Relaxed structures: Pm-3m VTc(111) on C2/c GdNbO4(010)

5 cells of VTc(111) on 3 of GdNbO4(010), with [1-21] along [102]; the film is strained by +4.9% and −0.9% in the plane and −1.4% along its normal. The learned potential PET-MAD placed the film on the substrate, for up to three pairs of terminations. DFT then relaxed up to 6 Å on each side of the interface, with the rest of the substrate held and the rest of the film rigid, and the same atoms of each slab alone.

The interface (24 Gd, 24 Nb, 96 O, 35 Tc and 35 V atoms), relaxed in r2SCAN+rVV10:
214
Lattice="5.4927 5.3099 0 -9.7922 5.3099 0 0 0 46.08" pbc="T T F"
O -4.947 4.219 6.6
O 0.148 4.219 6.6
O -6.989 6.413 6.599
O -1.894 6.413 6.599
O 3.201 6.413 6.599
O -4.549 9.529 6.6
Gd -3.622 2.656 7.586
Gd 1.473 2.656 7.586
Nb -5.971 5.312 7.645
Nb -0.876 5.312 7.645
Nb 4.219 5.312 7.645
Gd -3.224 7.966 7.586
O -0.046 1.275 8.466
O -7.194 4.035 8.461
O -2.099 4.035 8.461
O 2.996 4.035 8.461
O -4.743 6.585 8.466
O 0.352 6.585 8.466
O -4.59 3.988 9.277
O 0.505 3.988 9.277
O -7.348 6.632 9.276
O -2.253 6.632 9.276
O 2.842 6.632 9.276
O -4.192 9.298 9.277
Nb -8.519 5.311 10.048
Nb -3.424 5.311 10.048
Nb 1.671 5.312 10.048
Gd -1.073 2.656 10.29
Gd -5.771 7.965 10.29
Gd -0.675 7.966 10.29
O 0.057 0.846 11.166
O -7.301 4.465 11.163
O -2.206 4.465 11.163
O 2.889 4.465 11.163
O -4.641 6.155 11.166
O 0.454 6.156 11.166
O -2.429 1.815 12.04
O -4.816 3.495 12.04
O 0.279 3.495 12.04
O -7.126 7.125 12.04
O -2.031 7.125 12.04
O -4.418 8.805 12.04
Gd -5.971 5.31 12.935
Gd -0.876 5.31 12.935
Gd 4.219 5.31 12.935
Nb -3.622 2.655 13.182
Nb 1.473 2.655 13.182
Nb -3.225 7.965 13.182
O 0.322 1.356 14.003
O -2.472 3.954 14.003
O 2.623 3.954 14.003
O -4.375 6.666 14.003
O 0.72 6.666 14.003
O -2.074 9.264 14.003
O -2.226 1.356 14.707
O -5.019 3.954 14.707
O 0.076 3.954 14.707
O -6.923 6.665 14.707
O -1.828 6.666 14.707
O -4.621 9.264 14.707
Nb -1.075 2.655 15.528
Nb -5.772 7.965 15.528
Nb -0.677 7.965 15.528
Gd -8.518 5.31 15.775
Gd -3.424 5.31 15.775
Gd 1.671 5.31 15.775
O 0.119 1.815 16.67
O -2.268 3.495 16.67
O 2.826 3.495 16.67
O -4.579 7.125 16.67
O 0.517 7.125 16.67
O -1.871 8.805 16.67
O -4.777 4.47 17.547
O 0.318 4.47 17.547
O -7.165 6.15 17.547
O -2.07 6.15 17.547
O 3.025 6.15 17.547
O -4.38 9.78 17.547
Gd -3.622 2.655 18.442
Gd 1.473 2.655 18.442
Gd -3.225 7.965 18.442
Nb -5.971 5.31 18.689
Nb -0.876 5.31 18.689
Nb 4.219 5.31 18.689
O -0.123 1.299 19.51
O -7.122 4.01 19.51
O -2.027 4.011 19.51
O 3.068 4.011 19.51
O -4.82 6.609 19.51
O 0.275 6.609 19.51
O -4.574 4.011 20.215
O 0.521 4.011 20.215
O -7.368 6.609 20.215
O -2.273 6.609 20.215
O 2.822 6.609 20.215
O -4.176 9.321 20.215
Nb -8.518 5.31 21.036
Nb -3.424 5.31 21.036
Nb 1.671 5.31 21.036
Gd -1.075 2.655 21.282
Gd -5.772 7.965 21.282
Gd -0.677 7.965 21.282
O 0.08 0.84 22.177
O -7.325 4.47 22.177
O -2.23 4.47 22.177
O 2.865 4.47 22.177
O -4.617 6.15 22.177
O 0.478 6.15 22.177
O -2.469 1.804 23.014
O 0.313 3.528 23.014
O -7.106 7.108 23.026
O -4.819 3.494 23.067
O -2.054 7.135 23.084
O -4.416 8.795 23.07
Gd -0.869 5.33 23.917
Gd 4.21 5.29 23.924
Gd -5.943 5.282 23.97
Nb 1.529 2.701 24.145
Nb -3.65 2.606 24.208
Nb -3.252 7.969 24.256
O 0.257 1.436 24.928
O -2.359 3.868 25.015
O 2.705 3.92 25.018
O 0.648 6.672 25.003
O -1.991 9.219 25.041
O -4.399 6.648 25.077
O -2.357 1.357 25.58
O 0.217 3.966 25.677
O -7.003 6.701 25.658
O -1.858 6.658 25.734
O -4.934 3.933 25.813
O -4.503 9.172 25.758
Nb -1.04 2.616 26.283
Gd -8.581 5.382 26.638
Nb -5.772 7.827 26.598
Nb -0.783 7.972 26.613
Gd -3.284 5.196 26.732
Gd 1.716 5.344 26.745
O -0.5 1.317 27.504
O 3.351 4.071 27.655
O 0.7 7.176 27.665
O -1.989 9.076 27.73
O -1.871 3.528 27.757
O -4.764 6.572 27.753
Tc -3.742 3.186 29.002
Tc 0.126 4.101 28.974
Tc 4.647 5.199 28.977
Tc -6.502 6.376 28.959
Tc -2.352 7.426 28.977
V 2.723 3.42 29.459
V -0.136 6.692 29.474
V -8.384 4.602 29.649
V -1.488 2.366 29.681
V -4.199 5.634 29.68
Tc 0.887 1.701 30.497
Tc -1.978 4.941 30.535
Tc 2.2 5.908 30.478
Tc -6.067 3.81 30.552
Tc -4.779 8.101 30.563
V -3.806 3.101 31.324
V 0.38 4.197 31.278
V 4.501 5.22 31.327
V -6.6 6.339 31.328
V -2.418 7.389 31.341
Tc -1.475 2.412 32.171
Tc 2.667 3.483 32.186
Tc -4.287 5.603 32.205
Tc -0.119 6.651 32.19
Tc -2.948 9.869 32.19
V 0.838 1.723 33.005
V -6.121 3.852 33.021
V -1.97 4.898 33.02
V 2.167 5.949 33.013
V -4.79 8.096 33.022
Tc -3.805 3.134 33.892
Tc 0.333 4.193 33.882
Tc 4.495 5.267 33.888
Tc -6.637 6.328 33.886
Tc -2.475 7.39 33.885
V -1.491 2.433 34.742
V 2.665 3.495 34.742
V -4.309 5.619 34.742
V -0.154 6.681 34.742
V -2.972 9.867 34.742
Tc 0.811 1.727 35.603
Tc -6.163 3.851 35.603
Tc -2.007 4.913 35.603
Tc 2.148 5.975 35.603
Tc -4.826 8.099 35.603
V -3.855 3.145 36.424
V 0.301 4.207 36.424
V 4.456 5.269 36.424
V -6.673 6.331 36.424
V -2.518 7.393 36.424
Tc -1.532 2.437 37.296
Tc 2.624 3.499 37.296
Tc -4.35 5.623 37.296
Tc -0.195 6.685 37.296
Tc -3.013 9.871 37.296
V 0.797 1.728 38.209
V -6.177 3.852 38.209
V -2.022 4.914 38.209
V 2.134 5.976 38.209
V -4.84 8.1 38.209
Tc -3.874 3.147 38.888
Tc 0.281 4.209 38.888
Tc 4.437 5.271 38.888
Tc -6.693 6.333 38.888
Tc -2.537 7.395 38.888
V -1.558 2.439 39.613
V 2.598 3.501 39.613
V -4.376 5.625 39.613
V -0.221 6.687 39.613
V -3.039 9.873 39.613

The strained slab of Pm-3m VTc(111) alone (35 Tc and 35 V atoms), relaxed in r2SCAN+rVV10:
70
Lattice="5.4927 5.3099 0 -9.7922 5.3099 0 0 0 24" pbc="T T F"
Tc -3.727 3.078 6.669
Tc 0.429 4.139 6.669
Tc 4.583 5.201 6.669
Tc -6.545 6.265 6.669
Tc -2.39 7.324 6.669
V -1.45 2.39 7.385
V 2.706 3.451 7.385
V -4.268 5.575 7.385
V -0.113 6.638 7.385
V -2.931 9.824 7.385
Tc 0.88 1.678 8.13
Tc -6.094 3.802 8.13
Tc -1.938 4.864 8.13
Tc 2.217 5.926 8.13
Tc -4.756 8.05 8.131
V -3.79 3.097 8.96
V 0.366 4.159 8.96
V 4.521 5.221 8.961
V -6.608 6.283 8.96
V -2.453 7.345 8.96
Tc -1.468 2.383 9.838
Tc 2.688 3.445 9.838
Tc -4.286 5.569 9.838
Tc -0.131 6.631 9.838
Tc -2.949 9.817 9.838
V 0.836 1.683 10.702
V -6.138 3.807 10.702
V -1.982 4.869 10.701
V 2.173 5.931 10.702
V -4.801 8.055 10.702
Tc -3.822 3.103 11.556
Tc 0.333 4.165 11.556
Tc 4.489 5.227 11.556
Tc -6.641 6.289 11.556
Tc -2.485 7.351 11.556
V -1.5 2.395 12.414
V 2.656 3.457 12.414
V -4.318 5.581 12.414
V -0.163 6.643 12.414
V -2.981 9.829 12.414
Tc 0.802 1.689 13.275
Tc -6.172 3.813 13.275
Tc -2.017 4.875 13.275
Tc 2.139 5.937 13.275
Tc -4.835 8.061 13.275
V -3.864 3.107 14.097
V 0.291 4.169 14.097
V 4.447 5.231 14.097
V -6.683 6.293 14.097
V -2.527 7.355 14.097
Tc -1.541 2.399 14.969
Tc 2.614 3.461 14.969
Tc -4.359 5.585 14.969
Tc -0.204 6.647 14.969
Tc -3.022 9.833 14.969
V 0.787 1.691 15.882
V -6.186 3.814 15.882
V -2.031 4.877 15.882
V 2.125 5.938 15.882
V -4.849 8.062 15.882
Tc -3.884 3.109 16.561
Tc 0.272 4.171 16.561
Tc 4.428 5.233 16.561
Tc -6.702 6.295 16.561
Tc -2.546 7.357 16.561
V -1.567 2.401 17.286
V 2.589 3.463 17.286
V -4.385 5.587 17.286
V -0.23 6.649 17.286
V -3.048 9.835 17.286

The strained slab of Pm-3m VTc(111) alone (35 Tc and 35 V atoms), relaxed in r2SCAN+rVV10:
70
Lattice="5.4927 5.3099 0 -9.7922 5.3099 0 0 0 24" pbc="T T F"
V -0.948 0.748 6.676
V -3.766 3.934 6.676
V 0.389 4.996 6.676
V -6.584 7.12 6.676
V -2.429 8.182 6.676
Tc -1.454 3.223 7.383
Tc 2.701 4.285 7.383
Tc -8.428 5.346 7.383
Tc -4.273 6.409 7.383
Tc -0.117 7.471 7.383
V 0.854 2.513 8.084
V -6.12 4.637 8.084
V -1.965 5.699 8.084
V 2.191 6.761 8.084
V -4.783 8.885 8.084
Tc -0.979 0.747 8.995
Tc -3.797 3.933 8.995
Tc 0.359 4.995 8.995
Tc -6.615 7.119 8.995
Tc -2.46 8.181 8.995
V -1.462 3.227 9.851
V 2.693 4.289 9.851
V -8.436 5.351 9.851
V -4.281 6.413 9.851
V -0.125 7.475 9.851
Tc 0.839 2.53 10.7
Tc -6.135 4.654 10.7
Tc -1.979 5.716 10.7
Tc 2.176 6.778 10.7
Tc -4.798 8.902 10.7
V -1.003 0.764 11.56
V -3.821 3.95 11.56
V 0.334 5.012 11.56
V -6.639 7.136 11.56
V -2.484 8.198 11.56
Tc -1.502 3.241 12.416
Tc 2.654 4.303 12.416
Tc -8.476 5.365 12.416
Tc -4.32 6.427 12.416
Tc -0.164 7.489 12.416
V 0.804 2.535 13.277
V -6.17 4.659 13.277
V -2.014 5.721 13.277
V 2.141 6.783 13.277
V -4.833 8.907 13.277
Tc -1.039 0.767 14.112
Tc -3.858 3.953 14.112
Tc 0.298 5.015 14.112
Tc -6.676 7.139 14.112
Tc -2.521 8.201 14.112
V -1.54 3.248 15.002
V 2.616 4.31 15.002
V -8.513 5.372 15.002
V -4.358 6.434 15.002
V -0.202 7.496 15.002
Tc 0.769 2.537 15.834
Tc -6.205 4.661 15.834
Tc -2.049 5.723 15.834
Tc 2.106 6.785 15.834
Tc -4.868 8.909 15.834
V -1.064 0.769 16.575
V -3.882 3.955 16.575
V 0.273 5.017 16.575
V -6.701 7.141 16.575
V -2.545 8.203 16.575
Tc -1.601 3.238 17.285
Tc 2.554 4.3 17.285
Tc -8.575 5.362 17.285
Tc -4.42 6.424 17.285
Tc -0.264 7.486 17.285
